Relaxed structures from a DFT study of the aqueous cleavage of the Si-Si bond of Si(SiH3)2(OH)-SiH3 (a cluster model of silicon) by F⁻; 2 further explicit waters

They can include metastable forms and fragments. Learned potentials proposed many of the starting structures.

The reactants' complex (1 F, 14 H, 3 O and 4 Si atoms, charge -1, singlet), relaxed in B3LYP-D4 in a continuum of water:
22
pbc="F F F"
O -1.663 -0.374 -0.315
Si -0.106 -0.889 -0.558
Si 1.431 0.897 -0.615
Si -0.013 -2 -2.625
Si 0.605 -2.393 1.111
F -1.94 1.55 1.261
O -0.251 1.263 3.226
O -1.364 3.735 -0.045
H -1.801 0.396 0.335
H 2.743 0.405 -1.117
H 0.96 1.981 -1.522
H 1.648 1.489 0.733
H 1.356 -2.545 -2.832
H -0.326 -1.081 -3.753
H -0.977 -3.133 -2.672
H 0.579 -1.767 2.46
H 2.001 -2.832 0.832
H -0.26 -3.605 1.152
H 0.616 1.175 2.805
H -0.887 1.372 2.468
H -1.571 2.89 0.44
H -0.781 3.468 -0.77

The products' complex (1 F, 14 H, 3 O and 4 Si atoms, charge -1, singlet), relaxed in B3LYP-D4 in a continuum of water:
22
pbc="F F F"
O 1.221 0.814 0.429
Si 1.355 -0.27 -0.725
Si 0.124 0.287 -2.672
Si 1.018 -2.49 0.031
Si -2.461 0.198 1.022
F 2.915 -0.337 -1.304
O 1.342 0.017 2.946
O 0.283 3.212 -0.179
H 1.286 0.325 1.992
H -1.293 0.616 -2.361
H 0.118 -0.833 -3.655
H 0.723 1.471 -3.351
H -0.226 -2.629 0.835
H 0.922 -3.446 -1.11
H 2.158 -2.931 0.884
H -1.671 -0.057 2.25
H -2.044 -0.74 -0.046
H -3.902 -0.007 1.318
H -0.679 3.13 -0.106
H 0.433 -0.228 3.173
H 0.631 2.301 0.06
H -2.253 1.595 0.57

An intermediate (1 F, 14 H, 3 O and 4 Si atoms, charge -1, singlet), relaxed in B3LYP-D4 in a continuum of water:
22
pbc="F F F"
O 1.628 0.485 1.192
Si 0.334 0.232 0.006
Si -0.85 -1.376 1.222
Si -0.601 2.375 -0.136
Si 1.547 -0.499 -1.861
F -1.25 -0.133 -1.302
O -1.93 -2.259 -2.668
O 0.609 1.401 3.554
H 2.333 1.09 0.914
H -2.24 -0.921 1.503
H -0.233 -1.714 2.539
H -0.954 -2.651 0.46
H 0.154 3.404 0.64
H -0.657 2.863 -1.544
H -1.998 2.394 0.384
H 1.228 -1.918 -2.188
H 1.232 0.306 -3.075
H 3.027 -0.428 -1.669
H -1.165 -2.851 -2.63
H -1.654 -1.464 -2.139
H 1.014 1.057 2.718
H 0.427 0.609 4.079

An intermediate (1 F, 14 H, 3 O and 4 Si atoms, charge -1, singlet), relaxed in B3LYP-D4 in a continuum of water:
22
pbc="F F F"
O 1.394 0.078 0.02
Si 0.767 -0.873 1.2
Si -1.139 -2.063 0.479
Si 0.462 0.425 3.137
Si 0.384 -0.789 -2.865
F 1.888 -2.016 1.583
O 0.725 2.758 -0.168
O -1.677 1.95 -1.381
H 1.138 -0.211 -0.964
H -0.779 -3.196 -0.411
H -1.835 -2.618 1.674
H -2.08 -1.158 -0.228
H 0.041 -0.437 4.273
H 1.721 1.126 3.506
H -0.597 1.437 2.887
H -0.966 -0.165 -3.219
H 0.034 -2.229 -3.203
H 1.116 -0.426 -4.149
H 0.594 3.108 0.726
H 1.046 1.836 -0.036
H -0.855 2.27 -0.943
H -1.382 1.194 -1.918
